Relaxed structures: Cmcm LaRh(010) on P42/mnm SnO2(110)

5 cells of LaRh(010) on 4 of SnO2(110), with [10-2] along [1-12]; the film is strained by +4.5% and +1.5% in the plane and −5.0% along its normal. The learned potential PET-MAD placed the film on the substrate, for up to three pairs of terminations. DFT then relaxed up to 6 Å on each side of the interface, with the rest of the substrate held and the rest of the film rigid, and the same atoms of each slab alone.

The interface (20 La, 96 O, 20 Rh and 48 Sn atoms), relaxed in r2SCAN+rVV10:
184
Lattice="6.4097 6.7203 0 -6.4097 6.7203 0 0 0 43.2" pbc="T T F"
O -0.001 0 6.901
O -3.206 6.721 6.901
O -0.001 6.721 6.901
O 3.204 6.721 6.901
O -1.602 2.111 8.074
O 1.602 2.111 8.074
O -1.603 4.6 8.072
O 1.602 4.6 8.072
Sn -4.808 6.716 8.066
Sn -1.603 6.716 8.066
Sn 1.602 6.716 8.066
Sn 4.807 6.716 8.066
O -1.602 8.831 8.074
O 1.602 8.831 8.074
O -1.603 11.32 8.072
O 1.602 11.32 8.072
Sn -0.001 3.356 8.337
Sn -3.206 10.076 8.337
Sn -0.001 10.076 8.337
Sn 3.204 10.076 8.337
O -3.203 6.716 9.514
O 0.001 6.716 9.514
O 3.206 6.716 9.514
O 0.001 13.437 9.514
O -0.001 3.359 10.33
O 3.204 3.359 10.33
O 0 10.08 10.33
O 3.204 10.08 10.33
Sn -1.603 3.358 11.65
Sn 1.602 3.358 11.65
O -4.807 5.403 11.608
O -1.602 5.403 11.608
O 1.602 5.403 11.608
O 4.807 5.403 11.608
Sn -3.205 6.718 11.56
Sn 0 6.718 11.56
Sn 3.205 6.718 11.56
O -4.807 8.033 11.607
O -1.602 8.033 11.607
O 1.602 8.033 11.607
O 4.807 8.033 11.607
Sn -1.603 10.078 11.65
Sn 1.602 10.078 11.65
Sn 0 13.438 11.56
O -3.205 3.36 12.906
O 0 3.36 12.906
O 3.205 3.36 12.906
O 0 10.08 12.906
O 0 0 13.654
O -3.205 6.72 13.654
O 0 6.72 13.654
O 3.205 6.72 13.654
O -1.602 2.054 14.96
O 1.602 2.054 14.96
Sn -3.205 3.36 14.96
Sn 0 3.36 14.96
Sn 3.205 3.36 14.96
O -1.602 4.666 14.96
O 1.602 4.666 14.96
Sn -4.807 6.72 14.96
Sn -1.602 6.72 14.96
Sn 1.602 6.72 14.96
Sn 4.807 6.72 14.96
O -1.602 8.774 14.96
O 1.602 8.774 14.96
Sn 0 10.08 14.96
O -1.602 11.386 14.96
O 1.602 11.386 14.96
O 0 0 16.266
O -3.205 6.72 16.266
O 0 6.72 16.266
O 3.205 6.72 16.266
O -3.205 3.36 17.014
O 0 3.36 17.014
O 3.205 3.36 17.014
O 0 10.08 17.014
Sn 0 0 18.32
Sn -1.602 3.36 18.32
Sn 1.602 3.36 18.32
O -4.807 5.414 18.32
O -1.602 5.414 18.32
O 1.602 5.414 18.32
O 4.807 5.414 18.32
Sn -3.205 6.72 18.32
Sn 0 6.72 18.32
Sn 3.205 6.72 18.32
O -4.807 8.026 18.32
O -1.602 8.026 18.32
O 1.602 8.026 18.32
O 4.807 8.026 18.32
Sn -1.602 10.08 18.32
Sn 1.602 10.08 18.32
O -3.205 3.36 19.627
O 0 3.36 19.627
O 3.205 3.36 19.627
O 0 10.08 19.627
O 0 0 20.375
O -3.205 6.72 20.375
O 0 6.72 20.375
O 3.205 6.72 20.375
Sn -0.01 3.353 21.619
O 1.606 8.772 21.65
Sn -3.197 10.087 21.623
Sn 0.007 10.066 21.649
Sn 3.194 10.088 21.642
O -1.619 2.064 21.652
O 1.61 2.067 21.668
O -1.608 4.668 21.7
O 1.593 4.661 21.704
Sn -4.775 6.731 21.715
Sn 1.57 6.72 21.727
Sn 4.809 6.726 21.663
O -1.604 8.775 21.669
O -1.584 11.385 21.69
O 1.589 11.391 21.693
Sn -1.611 6.724 21.781
O 0.017 0.087 22.986
O 3.212 6.735 22.981
O -3.217 6.746 23.121
O -0.025 6.77 23.114
O -0.056 3.28 23.639
O -3.167 10.024 23.645
O 0.06 9.93 23.695
O 3.169 10.077 23.679
O 1.573 5.369 24.716
Sn 1.591 3.407 24.797
O 4.914 5.324 24.763
Sn -1.636 3.293 24.898
Sn -1.577 10.063 24.89
Sn -0.019 0.14 25.026
Sn 3.259 6.475 25.021
Sn 1.622 10.031 24.989
O 4.655 8.02 25.058
O -4.749 8.158 25.072
O -4.823 5.329 25.207
O -1.679 5.324 25.198
O 1.723 8.002 25.302
O -1.567 8.068 25.286
Sn 0.042 6.619 25.353
Sn -3.251 6.74 25.386
O -0.021 3.395 26.267
O 3.215 3.51 26.325
O 3.232 10.014 26.401
O -0.019 10.086 26.372
La 0.348 12.085 27.713
La -1.834 4.687 27.836
Rh 3.671 5.239 27.756
La 2.653 7.988 27.754
La 1.538 2.696 27.9
La -1.271 8.617 27.895
Rh 0.284 6.343 28.07
Rh -3.575 6.95 28.199
Rh -0.947 2.079 29.459
Rh 1.39 9.926 29.5
Rh 4.677 6.403 29.864
Rh -0.166 4.501 30.268
Rh -4.182 5.524 30.403
Rh 0.733 7.556 30.444
Rh -2.998 9.308 30.401
La 2.313 5.309 30.749
La -1.729 6.694 31.045
La 0.975 1.143 31.077
La 3.465 9.338 31.145
La -0.582 10.756 31.076
La -0.398 3.961 33.475
La -4.244 5.305 33.475
La 4.73 6.649 33.475
La 0.884 7.993 33.475
La -2.962 9.337 33.475
Rh 0.888 1.27 33.988
Rh 2.17 5.302 33.988
Rh -1.676 6.646 33.988
Rh 3.451 9.335 33.988
Rh -0.394 10.679 33.988
Rh 1.525 3.284 35.875
Rh -2.321 4.628 35.875
Rh 2.807 7.316 35.875
Rh -1.038 8.66 35.875
Rh 0.243 12.692 35.875
La -1.036 1.941 36.459
La 4.091 4.629 36.459
La 0.246 5.973 36.459
La -3.6 7.317 36.459
La 1.528 10.005 36.459

The strained slab of Cmcm LaRh(010) alone (20 La and 20 Rh atoms), relaxed in r2SCAN+rVV10:
40
Lattice="6.4097 6.7203 0 -6.4097 6.7203 0 0 0 21.6" pbc="T T F"
La 1.536 3.449 6.519
La 2.848 7.361 6.505
La -1.12 8.703 6.496
La 0.215 12.609 6.534
La -2.336 4.7 6.555
Rh 3.986 4.605 7.141
Rh -3.375 7.254 7.138
Rh -1.309 2.008 7.153
Rh 0.451 5.951 7.169
Rh 1.226 10.192 7.159
Rh -0.44 3.977 8.986
Rh -4.275 5.366 9.031
Rh 4.717 6.644 9.001
Rh 0.857 8.056 8.977
Rh -3.038 9.336 9.026
La 0.846 1.308 9.557
La 2.148 5.343 9.609
La -1.674 6.681 9.601
La 3.374 9.378 9.586
La -0.469 10.712 9.619
La -0.437 3.996 11.973
La -4.283 5.34 11.973
La 4.69 6.684 11.973
La 0.845 8.028 11.973
La -3.001 9.372 11.973
Rh 0.848 1.305 12.486
Rh 2.13 5.338 12.486
Rh -1.716 6.682 12.486
Rh 3.412 9.37 12.486
Rh -0.434 10.714 12.486
Rh 1.486 3.319 14.373
Rh -2.36 4.663 14.373
Rh 2.768 7.351 14.373
Rh -1.078 8.695 14.373
Rh 0.204 12.727 14.373
La -1.076 1.976 14.957
La 4.052 4.664 14.957
La 0.206 6.008 14.957
La -3.64 7.352 14.957
La 1.488 10.04 14.957
